Relaxed structures from a DFT study of these cases:
- an O vacancy with added H near the interface of amorphous HfO2 on monolayer WSe2
- an O vacancy near the interface of amorphous HfO2 on monolayer WSe2

They can include metastable forms and reference structures, such as a clean host or a free molecule. Learned potentials proposed many of the starting structures, and made any amorphous part.

A periodic cell (H9Hf50O103Se32W16, charge +1), relaxed in r2SCAN+rVV10:
210
Lattice="13.1978 0 0 0 11.4296 0 0 0 20.1295" pbc="T T T"
Se 8.633 0.664 1.524
Se 6.952 3.512 1.514
Se 10.296 3.514 1.534
Se 5.263 6.382 1.539
Se 8.623 6.406 1.51
Se 6.983 9.269 1.545
Se 10.291 9.251 1.549
Se 1.991 0.651 1.603
Se 5.293 0.683 1.584
Se 11.931 0.665 1.576
Se 0.363 3.518 1.564
Se 3.624 3.486 1.587
Se 1.995 6.389 1.584
Se 11.937 6.377 1.557
Se 0.365 9.24 1.578
Se 3.621 9.279 1.594
W 5.314 2.593 3.229
W 8.624 2.571 3.18
W 11.912 2.575 3.231
W 0.348 5.42 3.239
W 3.635 5.412 3.22
W 6.966 5.433 3.158
W 10.27 5.432 3.187
W 5.303 8.312 3.187
W 8.627 8.303 3.196
W 11.915 8.278 3.231
W 10.261 11.149 3.22
W 6.987 11.169 3.213
W 1.986 2.555 3.261
W 2.007 8.293 3.256
W 0.361 11.13 3.27
W 3.654 11.153 3.27
Se 7.002 3.55 4.835
Se 5.316 6.388 4.809
Se 8.604 6.381 4.829
Se 2.004 0.657 4.944
Se 5.349 0.699 4.912
Se 8.62 0.692 4.883
Se 11.893 0.67 4.902
Se 0.338 3.531 4.917
Se 3.641 3.521 4.896
Se 10.241 3.543 4.862
Se 1.993 6.373 4.892
Se 11.889 6.373 4.898
Se 0.351 9.219 4.927
Se 3.681 9.23 4.913
Se 6.967 9.245 4.861
Se 10.257 9.239 4.89
H 5.801 6.712 7.024
H 11.092 1.753 7.063
H 2.808 5.764 7.143
O 5.419 3.468 7.232
H 8.504 7.032 7.293
H 0.402 0.397 7.524
O 3.512 6.121 7.703
O 0.114 10.918 7.716
O 0.952 2.133 7.773
O 11.039 2.35 7.824
O 6.116 6.348 7.866
O 8.418 7.711 7.977
Hf 5.877 1.752 8.067
O 4.003 0.951 8.242
O 2.825 9.409 8.192
O 13.176 5.109 8.468
O 1.048 7.716 8.552
Hf 12.776 3.267 8.656
Hf 4.98 4.743 8.692
O 11.95 8.686 8.922
O 6.056 11.18 8.919
O 10.716 6.422 9.02
Hf 2.407 1.902 9.087
O 3.166 3.811 9.133
Hf 2.992 7.546 9.128
Hf 0.669 9.703 9.106
Hf 10.022 8.283 9.288
O 5.016 8.547 9.333
Hf 4.096 10.484 9.273
Hf 6.845 7.482 9.454
Hf 9.961 1.995 9.589
O 8.817 3.735 9.58
Hf 12.752 6.749 9.572
O 5.778 2.923 9.665
O 8.116 9.201 9.819
O 9.887 11.221 9.798
O 2.103 11.41 9.785
Hf 7.811 11.215 9.885
O 6.502 5.473 10.144
O 0.848 2.945 10.236
O 11.327 3.651 10.218
O 4.08 6.05 10.213
O 11.754 1.331 10.419
Hf 9.927 5.214 10.579
O 1.643 6.267 10.606
O 2.257 9.054 10.631
O 8.79 7.024 10.692
O 13.091 10.579 10.942
O 8.456 1.5 11.022
Hf 7.29 3.346 10.959
Hf 2.385 4.394 11
O 3.192 2.104 11.105
O 13.115 8.025 11.215
O 10.485 8.955 11.218
O 4.273 10.772 11.343
O 11.574 6.053 11.401
Hf 11.204 11.037 11.455
O 6.397 7.843 11.56
O 7.074 10.51 11.678
Hf 1.759 10.989 11.829
Hf 12.694 2.611 11.875
Hf 5.242 6.066 11.888
O 8.866 4.337 12.082
Hf 1.72 7.747 12.146
Hf 8.446 8.725 12.065
O 6.326 1.875 12.213
Hf 4.407 1.305 12.423
O 0.901 4.242 12.388
O 3.772 4.684 12.388
O 3.824 7.809 12.439
O 6.346 4.432 12.479
Hf 5.27 9.366 12.596
O 0.809 1.249 12.658
Hf 11.687 7.64 12.678
O 11.312 1.186 12.845
O 9.366 10.658 12.891
Hf 7.646 0.504 13.149
O 1.375 9.508 13.169
O 11.792 3.7 13.34
O 2.981 0.167 13.366
O 9.726 8.017 13.492
O 0.432 7.114 13.621
O 11.882 9.555 13.624
O 5.612 11.306 13.614
O 7.134 8.927 13.688
O 8.563 2.236 13.765
Hf 7.85 4.214 13.901
O 3.712 2.484 13.983
O 5.223 6.3 14.048
Hf 0.055 5.052 14.146
O 7.969 6.211 14.086
O 11.445 6.18 14.163
Hf 10.535 2.402 14.278
Hf 4.267 4.372 14.445
Hf 1.904 1.529 14.487
O 2.65 5.61 14.579
O 4.78 9.003 14.612
O 0.699 3.119 14.837
Hf 10.211 10.06 14.815
O 6.236 3.865 15.046
Hf 0.33 9.416 15.046
O 9.599 4.25 15.126
Hf 6.632 7.528 15.083
O 7.706 11.318 15.107
Hf 9.743 6.482 15.156
O 10.163 0.678 15.348
Hf 3.476 7.298 15.264
O 1.234 11.24 15.448
Hf 5.616 10.727 15.559
O 2.038 8.6 15.784
O 10.175 8.349 15.925
O 11.932 10.354 15.986
O 11.511 2.594 16.111
O 13.162 5.185 16.162
O 7.952 6.845 16.431
O 5.181 7.093 16.395
O 2.301 2.081 16.485
O 4.221 3.993 16.528
O 6.075 1.13 16.622
O 6.665 9.333 16.58
O 12.863 8.034 16.84
O 4.01 11.069 16.808
Hf 8.317 0.775 16.928
O 8.136 2.854 16.858
Hf 0.249 3.215 16.907
Hf 6.201 3.391 17.052
O 10.205 5.827 17.086
O 2.938 6.588 17.078
Hf 11.402 0.575 17.164
O 9.62 10.584 17.159
Hf 10.094 3.721 17.272
Hf 1.951 0.147 17.423
O 0.092 1.188 17.608
Hf 1.673 8.014 17.841
Hf 10.804 8.887 17.8
Hf 12.371 6.117 17.912
O 9.966 1.683 18.011
O 6.449 5.135 18.024
Hf 3.221 3.119 18.098
O 11.903 4.094 18.173
Hf 4.733 6.478 18.226
Hf 8.162 6.425 18.32
O 1.383 9.956 18.331
Hf 5.093 0.502 18.417
O 1.423 3.768 18.378
O 7.317 0.046 18.525
Hf 7.084 9.425 18.54
O 5.242 2.58 18.644
O 8.866 8.361 18.592
O 11.754 10.524 18.693
O 3.126 1.129 18.793
O 8.997 4.566 18.922
O 0.799 6.617 18.884
O 11.26 7.389 18.944
O 6.456 7.491 18.897
O 3.603 8.091 18.915
H 12.698 10.399 18.912
O 3.627 4.976 19.141
H 4.106 8.922 19.143
O 5.263 10.087 19.147
H 2.706 5.291 19.243
H 8.472 3.978 19.482

A periodic cell (H9Hf50O103Se32W16, charge +1), relaxed in r2SCAN+rVV10:
210
Lattice="13.1978 0 0 0 11.4296 0 0 0 20.1295" pbc="T T T"
Se 8.628 0.646 1.517
Se 0.338 3.503 1.542
Se 6.952 3.502 1.492
Se 10.29 3.498 1.518
Se 5.258 6.381 1.512
Se 8.62 6.397 1.5
Se 11.922 6.361 1.546
Se 10.28 9.239 1.542
Se 6.977 9.259 1.537
Se 1.971 0.628 1.577
Se 5.285 0.668 1.561
Se 11.914 0.651 1.561
Se 3.604 3.476 1.566
Se 1.976 6.384 1.559
Se 0.346 9.225 1.562
Se 3.609 9.268 1.58
W 6.954 5.428 3.136
W 1.95 2.527 3.229
W 5.31 2.575 3.195
W 8.625 2.557 3.164
W 11.896 2.555 3.224
W 0.341 5.405 3.222
W 3.623 5.426 3.185
W 10.259 5.408 3.178
W 1.99 8.281 3.238
W 5.293 8.302 3.172
W 8.618 8.291 3.188
W 11.902 8.262 3.22
W 3.64 11.146 3.249
W 10.258 11.136 3.217
W 6.972 11.159 3.202
W 0.341 11.117 3.253
Se 3.598 3.52 4.815
Se 7.006 3.54 4.797
Se 5.304 6.378 4.793
Se 8.594 6.366 4.817
Se 6.955 9.235 4.849
Se 1.985 0.641 4.924
Se 5.334 0.692 4.896
Se 8.611 0.679 4.872
Se 11.886 0.657 4.907
Se 0.321 3.514 4.9
Se 10.236 3.52 4.863
Se 1.984 6.364 4.877
Se 11.88 6.354 4.885
Se 0.337 9.208 4.914
Se 3.666 9.222 4.893
Se 10.249 9.224 4.884
H 4.878 3.517 6.42
H 5.793 6.706 7.041
O 5.396 3.462 7.243
H 2.785 5.684 7.256
H 8.506 7.046 7.308
H 0.386 0.393 7.525
O 3.529 6.104 7.711
O 0.142 10.902 7.722
O 1.014 2.139 7.765
O 11.069 2.491 7.857
O 6.125 6.347 7.878
O 8.42 7.733 7.984
Hf 5.943 1.651 8.17
O 2.836 9.415 8.193
O 4.046 0.954 8.315
O 13.158 5.103 8.471
O 1.053 7.713 8.547
Hf 12.766 3.231 8.608
Hf 4.992 4.828 8.827
O 11.956 8.677 8.923
O 6.08 11.159 8.943
O 10.711 6.414 9.023
Hf 2.41 1.908 9.124
Hf 2.982 7.56 9.125
Hf 0.661 9.695 9.122
O 3.213 3.814 9.171
Hf 10.029 8.281 9.302
O 5.025 8.554 9.335
Hf 4.09 10.469 9.31
Hf 10.083 2.032 9.439
Hf 6.856 7.524 9.471
O 5.866 3.013 9.6
O 8.853 3.729 9.577
Hf 12.753 6.73 9.567
O 9.904 11.247 9.716
O 8.135 9.214 9.845
O 2.106 11.411 9.81
Hf 7.864 11.252 9.94
O 0.873 2.943 10.243
O 6.511 5.541 10.171
O 4.102 6.084 10.229
O 11.822 1.325 10.348
O 11.366 3.652 10.335
Hf 9.948 5.204 10.587
O 1.665 6.263 10.605
O 2.288 9.048 10.622
O 8.813 7.035 10.714
Hf 7.385 3.255 10.977
Hf 2.372 4.387 11.026
O 13.084 10.574 10.956
O 8.512 1.451 11.11
O 3.207 2.11 11.135
O 13.145 8.033 11.206
O 10.502 8.989 11.218
O 11.588 6.083 11.397
O 4.284 10.771 11.368
Hf 11.194 11.088 11.401
O 6.406 7.859 11.578
O 7.073 10.501 11.695
Hf 12.674 2.651 11.847
Hf 5.28 6.065 11.922
Hf 1.734 11.011 11.853
O 8.883 4.326 12.088
Hf 8.461 8.733 12.076
O 6.318 1.831 12.165
Hf 1.74 7.752 12.151
O 0.898 4.25 12.402
O 3.787 4.697 12.391
Hf 4.405 1.298 12.451
O 6.368 4.396 12.458
O 3.838 7.812 12.466
Hf 5.286 9.374 12.614
O 0.793 1.254 12.673
Hf 11.713 7.663 12.672
O 11.28 1.234 12.783
O 9.377 10.662 12.89
Hf 7.663 0.505 13.151
O 1.384 9.508 13.174
O 2.973 0.169 13.387
O 11.805 3.713 13.366
O 9.752 8.037 13.498
O 0.45 7.117 13.62
O 5.622 11.313 13.636
O 7.154 8.938 13.708
O 11.906 9.553 13.658
O 8.539 2.255 13.786
Hf 7.845 4.236 13.904
O 3.71 2.49 13.999
O 7.984 6.234 14.073
O 5.25 6.294 14.055
Hf 0.059 5.063 14.159
O 11.46 6.199 14.162
Hf 10.529 2.417 14.265
Hf 1.894 1.536 14.494
Hf 4.263 4.374 14.459
O 2.661 5.622 14.584
O 4.8 9.006 14.63
Hf 10.224 10.055 14.808
O 0.716 3.14 14.856
O 6.236 3.878 15.055
O 9.602 4.264 15.125
Hf 6.647 7.538 15.094
Hf 0.335 9.415 15.066
O 7.724 11.326 15.122
Hf 9.759 6.492 15.152
O 10.204 0.677 15.319
Hf 3.489 7.31 15.265
O 1.225 11.248 15.46
Hf 5.635 10.732 15.573
O 2.058 8.613 15.792
O 10.167 8.354 15.935
O 11.932 10.333 16.022
O 11.514 2.608 16.105
O 13.168 5.198 16.174
O 7.96 6.829 16.431
O 5.191 7.093 16.398
O 2.308 2.082 16.496
O 4.224 4 16.54
O 6.082 1.139 16.631
O 6.682 9.331 16.589
O 12.883 8.034 16.836
O 4.019 11.073 16.816
Hf 8.322 0.784 16.939
O 8.141 2.866 16.866
Hf 0.251 3.225 16.918
Hf 6.205 3.396 17.059
O 10.223 5.838 17.086
O 2.947 6.593 17.079
Hf 11.41 0.587 17.154
O 9.624 10.603 17.162
Hf 10.102 3.732 17.263
Hf 1.957 0.15 17.428
O 0.096 1.197 17.613
Hf 1.684 8.018 17.844
Hf 10.817 8.908 17.796
Hf 12.375 6.127 17.916
O 9.974 1.692 18.005
O 6.456 5.137 18.038
Hf 3.224 3.12 18.106
O 11.907 4.102 18.18
Hf 4.741 6.479 18.227
Hf 8.171 6.431 18.322
O 1.392 9.959 18.338
Hf 5.097 0.506 18.423
O 1.427 3.77 18.391
O 7.321 0.053 18.533
Hf 7.095 9.429 18.546
O 8.876 8.368 18.591
O 5.245 2.584 18.653
O 11.749 10.548 18.706
O 3.131 1.13 18.804
O 9.01 4.575 18.922
O 0.807 6.623 18.889
O 11.275 7.414 18.945
O 6.466 7.496 18.898
O 3.615 8.094 18.919
H 12.691 10.425 18.93
O 3.627 4.984 19.143
H 4.122 8.926 19.139
H 2.704 5.298 19.229
O 5.27 10.088 19.152
H 8.475 3.983 19.468

A periodic cell (H9Hf50O103Se32W16, charge +1), relaxed in r2SCAN+rVV10:
210
Lattice="13.1978 0 0 0 11.4296 0 0 0 20.1295" pbc="T T T"
Se 6.956 3.509 1.531
Se 8.627 6.402 1.531
Se 1.988 0.649 1.622
Se 5.294 0.68 1.599
Se 8.637 0.657 1.554
Se 11.927 0.661 1.596
Se 0.36 3.509 1.587
Se 3.623 3.482 1.602
Se 10.3 3.507 1.554
Se 1.991 6.384 1.597
Se 5.264 6.379 1.552
Se 11.933 6.372 1.574
Se 0.36 9.236 1.595
Se 10.289 9.248 1.574
Se 3.62 9.275 1.607
Se 6.985 9.264 1.565
W 5.314 2.59 3.244
W 8.63 2.571 3.201
W 3.632 5.409 3.232
W 6.966 5.43 3.174
W 10.271 5.42 3.209
W 5.302 8.308 3.202
W 8.628 8.297 3.219
W 6.981 11.164 3.233
W 1.988 2.552 3.28
W 11.91 2.563 3.259
W 0.346 5.415 3.255
W 2.005 8.289 3.269
W 11.913 8.271 3.251
W 0.353 11.128 3.288
W 3.653 11.149 3.284
W 10.27 11.145 3.251
Se 7.004 3.548 4.846
Se 5.311 6.383 4.819
Se 8.605 6.371 4.849
Se 5.343 0.697 4.928
Se 8.619 0.689 4.904
Se 11.899 0.667 4.94
Se 0.337 3.527 4.937
Se 3.644 3.519 4.914
Se 10.246 3.533 4.893
Se 1.99 6.369 4.904
Se 11.889 6.365 4.918
Se 0.35 9.216 4.944
Se 3.678 9.225 4.926
Se 6.962 9.241 4.879
Se 10.26 9.232 4.915
Se 2.002 0.651 4.959
H 5.779 6.732 7.007
H 2.792 5.716 7.153
O 5.49 3.459 7.26
H 8.474 7.062 7.275
H 0.355 0.374 7.542
O 3.497 6.105 7.69
O 0.089 10.892 7.747
O 1.008 2.109 7.758
O 11.059 2.486 7.857
O 6.1 6.376 7.851
H 6.388 10.245 7.878
O 8.392 7.741 7.962
Hf 5.881 1.798 8.158
O 2.755 9.394 8.183
O 4.103 0.917 8.469
O 13.14 5.1 8.457
O 1.016 7.692 8.545
Hf 12.771 3.226 8.578
O 6.164 10.909 8.55
Hf 4.989 4.773 8.702
O 11.924 8.663 8.912
O 10.679 6.403 9.008
Hf 2.396 1.907 9.131
O 3.171 3.803 9.113
Hf 2.939 7.491 9.126
Hf 0.621 9.67 9.128
Hf 9.998 8.27 9.284
O 4.97 8.521 9.318
Hf 3.994 10.399 9.307
Hf 10.092 2.071 9.458
Hf 6.836 7.493 9.457
O 8.834 3.735 9.561
Hf 12.718 6.715 9.561
O 5.733 3.021 9.716
O 9.857 11.267 9.68
O 8.105 9.217 9.819
O 2.069 11.401 9.815
Hf 7.877 11.278 9.943
O 6.494 5.547 10.125
O 0.856 2.938 10.224
O 4.051 6.011 10.223
O 11.352 3.657 10.325
O 11.797 1.322 10.357
Hf 9.918 5.206 10.586
O 1.641 6.273 10.592
O 2.289 9.061 10.61
O 8.79 7.036 10.699
Hf 7.353 3.226 10.947
Hf 2.397 4.391 10.995
O 13.04 10.573 10.967
O 8.536 1.447 11.119
O 3.172 2.135 11.143
O 13.129 8.042 11.189
O 10.471 9.006 11.196
O 4.342 10.781 11.322
O 11.561 6.092 11.385
Hf 11.161 11.096 11.415
O 6.38 7.857 11.557
O 7.076 10.521 11.663
Hf 12.672 2.666 11.843
Hf 5.261 6.04 11.881
Hf 1.677 11.024 11.852
O 8.875 4.303 12.076
Hf 1.725 7.76 12.14
Hf 8.445 8.732 12.056
O 6.324 1.823 12.184
Hf 4.401 1.295 12.422
O 0.897 4.262 12.372
O 6.365 4.394 12.428
O 3.776 4.679 12.397
O 3.817 7.813 12.449
Hf 5.27 9.362 12.604
O 0.772 1.262 12.677
Hf 11.699 7.669 12.667
O 11.274 1.237 12.788
O 9.369 10.661 12.891
Hf 7.659 0.501 13.159
O 1.361 9.513 13.164
O 2.965 0.164 13.346
O 11.81 3.718 13.364
O 9.734 8.023 13.473
O 0.443 7.122 13.606
O 5.614 11.3 13.627
O 7.136 8.934 13.684
O 11.886 9.553 13.653
O 8.533 2.244 13.798
Hf 7.832 4.226 13.881
O 3.722 2.472 13.995
O 5.235 6.287 14.032
Hf 0.07 5.067 14.148
O 7.972 6.223 14.06
O 11.459 6.203 14.152
Hf 10.524 2.424 14.265
Hf 1.903 1.536 14.489
Hf 4.253 4.37 14.451
O 2.641 5.615 14.579
O 4.787 8.995 14.621
O 0.728 3.142 14.844
Hf 10.206 10.063 14.817
O 6.226 3.871 15.038
O 9.595 4.264 15.111
Hf 9.75 6.485 15.138
Hf 6.634 7.525 15.075
Hf 0.324 9.414 15.062
O 7.726 11.303 15.12
O 10.197 0.684 15.32
Hf 3.477 7.3 15.259
O 1.231 11.244 15.449
Hf 5.627 10.723 15.567
O 2.045 8.603 15.783
O 10.163 8.35 15.921
O 11.929 10.339 16.013
O 11.512 2.611 16.099
O 13.164 5.197 16.164
O 7.952 6.83 16.416
O 5.185 7.072 16.382
O 2.309 2.078 16.488
O 4.218 3.999 16.535
O 6.082 1.13 16.619
O 6.666 9.321 16.586
O 12.871 8.035 16.833
O 4.016 11.069 16.81
Hf 8.318 0.782 16.933
O 8.137 2.865 16.859
Hf 0.251 3.227 16.907
Hf 6.201 3.394 17.046
O 10.213 5.834 17.074
O 2.942 6.59 17.076
O 9.623 10.597 17.143
Hf 11.407 0.588 17.152
Hf 10.096 3.731 17.261
Hf 1.953 0.149 17.424
O 0.094 1.196 17.603
Hf 1.68 8.015 17.842
Hf 10.813 8.9 17.788
Hf 12.371 6.124 17.912
O 9.969 1.69 18
O 6.454 5.134 18.023
Hf 3.223 3.12 18.102
O 11.904 4.101 18.171
Hf 4.737 6.473 18.22
Hf 8.166 6.429 18.308
O 1.388 9.957 18.329
Hf 5.095 0.503 18.417
O 1.426 3.772 18.379
O 7.321 0.046 18.524
Hf 7.085 9.423 18.543
O 5.246 2.58 18.64
O 8.869 8.365 18.579
O 11.737 10.544 18.701
O 3.129 1.128 18.797
O 9.009 4.578 18.92
O 0.8 6.623 18.885
O 11.265 7.405 18.938
O 6.459 7.489 18.893
O 3.611 8.089 18.914
H 12.675 10.423 18.94
O 3.633 4.976 19.147
H 4.112 8.919 19.148
O 5.267 10.091 19.156
H 2.713 5.293 19.254
H 8.485 3.99 19.481

A periodic cell (H9Hf50O103Se32W16, charge +1), relaxed in r2SCAN+rVV10:
210
Lattice="13.1978 0 0 0 11.4296 0 0 0 20.1295" pbc="T T T"
Se 6.944 3.479 1.525
Se 5.251 6.348 1.542
Se 8.611 6.372 1.529
Se 1.969 0.62 1.609
Se 8.622 0.631 1.553
Se 11.91 0.633 1.592
Se 5.28 0.651 1.585
Se 0.34 3.481 1.581
Se 3.606 3.45 1.589
Se 10.282 3.478 1.554
Se 11.915 6.342 1.574
Se 1.974 6.354 1.588
Se 0.342 9.206 1.589
Se 3.604 9.243 1.594
Se 6.973 9.233 1.554
Se 10.274 9.22 1.572
W 8.611 2.543 3.201
W 5.298 2.559 3.233
W 0.332 5.388 3.248
W 3.615 5.377 3.219
W 6.949 5.397 3.169
W 10.254 5.391 3.209
W 11.898 8.243 3.249
W 5.287 8.278 3.189
W 8.61 8.269 3.214
W 6.963 11.131 3.224
W 10.254 11.116 3.247
W 1.971 2.522 3.269
W 11.893 2.536 3.256
W 1.989 8.258 3.259
W 0.338 11.1 3.28
W 3.637 11.12 3.269
Se 6.979 3.515 4.846
Se 8.585 6.342 4.845
Se 5.289 6.351 4.804
Se 1.99 0.623 4.949
Se 11.885 0.638 4.933
Se 5.322 0.664 4.913
Se 8.598 0.656 4.899
Se 0.324 3.5 4.928
Se 3.629 3.488 4.903
Se 10.23 3.503 4.894
Se 1.979 6.339 4.896
Se 11.876 6.337 4.915
Se 0.339 9.188 4.938
Se 3.664 9.197 4.913
Se 6.943 9.21 4.871
Se 10.242 9.203 4.911
H 5.665 6.835 6.97
O 5.457 3.516 7.273
H 2.652 5.715 7.29
H 8.502 6.99 7.273
H 0.309 0.421 7.536
O 1.001 2.171 7.735
O 3.417 6.135 7.71
O 6.004 6.478 7.805
O 0.057 10.945 7.778
H 9.736 11.359 7.85
O 11.15 2.441 7.898
O 8.424 7.678 7.95
Hf 5.805 1.842 8.242
O 2.793 9.432 8.19
O 3.976 0.983 8.313
O 13.194 5.184 8.451
Hf 12.806 3.315 8.567
O 1.029 7.758 8.59
Hf 4.948 4.834 8.67
O 9.546 0.041 8.791
O 6.027 11.142 8.813
O 10.722 6.383 9.027
O 11.922 8.679 8.956
Hf 2.366 1.922 9.117
O 3.121 3.832 9.14
Hf 2.963 7.573 9.147
Hf 0.646 9.734 9.151
Hf 9.991 8.24 9.274
Hf 4.063 10.5 9.263
Hf 6.793 7.569 9.397
O 4.956 8.564 9.351
Hf 10.123 2.061 9.49
O 8.894 3.736 9.536
Hf 12.748 6.764 9.595
O 5.651 3.122 9.76
O 8.103 9.223 9.761
Hf 7.728 11.289 9.832
O 2.093 11.409 9.789
O 6.485 5.638 10.051
O 0.807 2.898 10.238
O 4.021 6.038 10.248
O 11.42 3.598 10.343
O 11.518 1.122 10.622
Hf 9.954 5.194 10.597
O 2.274 9.063 10.645
O 1.603 6.284 10.652
O 8.874 7.053 10.724
Hf 7.381 3.132 10.845
O 8.64 1.31 11.017
Hf 2.394 4.416 11.006
O 13.175 10.594 11.022
O 3.196 2.065 11.141
O 10.384 9.237 11.12
O 13.093 8.065 11.262
O 4.286 10.785 11.35
O 11.588 6.072 11.42
O 6.397 7.861 11.543
O 7.135 10.487 11.662
Hf 5.3 6.023 11.839
Hf 1.851 11.024 11.844
Hf 12.682 2.617 11.901
Hf 11.394 10.933 11.86
O 8.916 4.238 12.043
Hf 8.466 8.726 12.031
O 6.399 1.765 12.114
Hf 1.727 7.781 12.164
O 6.405 4.373 12.336
Hf 4.451 1.322 12.445
O 0.914 4.214 12.401
O 3.803 4.662 12.386
O 3.815 7.836 12.48
Hf 5.291 9.359 12.592
O 0.874 1.255 12.672
Hf 11.729 7.589 12.744
O 9.413 10.668 13.02
O 11.473 1.168 13.104
Hf 7.709 0.462 13.15
O 1.391 9.546 13.195
O 3.056 0.165 13.414
O 11.823 3.72 13.373
O 9.767 7.921 13.391
O 11.873 9.609 13.585
O 5.678 11.302 13.627
O 0.451 7.14 13.657
O 7.165 8.91 13.682
O 8.575 2.212 13.77
Hf 7.839 4.193 13.809
O 3.744 2.492 14
O 7.972 6.184 14.047
O 5.252 6.27 14.001
Hf 0.127 5.048 14.184
O 11.503 6.16 14.228
Hf 10.549 2.455 14.343
Hf 4.256 4.392 14.445
Hf 1.937 1.53 14.495
O 2.624 5.633 14.551
O 4.811 8.998 14.615
O 0.742 3.13 14.872
O 6.233 3.831 14.987
Hf 0.339 9.461 15.043
Hf 10.113 10.159 14.954
O 9.583 4.263 15.116
Hf 9.744 6.462 15.134
Hf 6.646 7.499 15.052
O 7.796 11.236 15.138
Hf 3.473 7.323 15.232
O 10.113 0.772 15.479
O 1.262 11.255 15.471
Hf 5.661 10.705 15.566
O 2.032 8.615 15.784
O 10.165 8.359 15.894
O 11.929 10.435 15.947
O 11.539 2.632 16.16
O 0.018 5.192 16.204
O 5.181 7.058 16.345
O 7.969 6.823 16.399
O 2.33 2.087 16.509
O 4.231 4.019 16.529
O 6.135 1.121 16.601
O 6.675 9.3 16.593
O 4.051 11.076 16.809
Hf 8.342 0.803 16.945
O 8.163 2.871 16.879
Hf 0.284 3.221 16.941
O 12.837 8.077 16.856
Hf 6.218 3.393 17.006
O 2.94 6.601 17.048
O 10.228 5.829 17.081
Hf 11.427 0.592 17.231
O 9.647 10.568 17.172
Hf 10.113 3.735 17.312
Hf 1.987 0.156 17.444
O 0.121 1.193 17.642
Hf 1.69 8.025 17.837
Hf 10.836 8.853 17.792
Hf 12.389 6.11 17.935
O 6.462 5.131 17.985
O 9.986 1.696 18.073
Hf 3.256 3.121 18.113
O 11.925 4.107 18.217
Hf 4.741 6.469 18.188
Hf 8.163 6.418 18.299
O 1.408 9.963 18.34
Hf 5.134 0.498 18.415
O 1.455 3.758 18.418
O 7.342 0.03 18.532
Hf 7.098 9.411 18.55
O 5.281 2.58 18.61
O 8.877 8.338 18.576
O 11.783 10.491 18.69
O 3.17 1.128 18.808
O 9.008 4.583 18.943
O 0.82 6.632 18.883
O 6.457 7.475 18.878
O 3.622 8.091 18.883
H 12.727 10.362 18.914
O 11.274 7.381 18.964
O 3.656 4.983 19.14
H 4.126 8.917 19.13
O 5.278 10.082 19.147
H 2.737 5.291 19.273
H 8.483 3.998 19.508
